Relaxed structures from a DFT study of the gas-phase ligand exchange SiH(CH3)3 + BH3 → SiH2(CH3)2 + BH2CH3

They can include metastable forms and fragments. Learned potentials proposed many of the starting structures.

The reactants' complex (1 B, 3 C, 13 H and 1 Si atoms, singlet), relaxed in ωB97X-D3(BJ):
18
pbc="F F F"
C -1.187 -0.6 1.332
H -2.252 -0.402 1.135
H -0.918 -0.1 2.276
H -1.044 -1.682 1.47
Si -0.144 0.062 -0.058
H 1.271 0.761 0.385
C -0.114 -0.935 -1.628
H 0.009 -2.009 -1.428
H -1.05 -0.78 -2.19
H 0.722 -0.61 -2.266
C -0.751 1.788 -0.474
H -1.788 1.741 -0.847
H -0.132 2.257 -1.255
H -0.74 2.445 0.41
B 1.918 -0.294 0.723
H 1.238 -1.298 0.599
H 2.138 -0.063 1.884
H 2.824 -0.281 -0.069
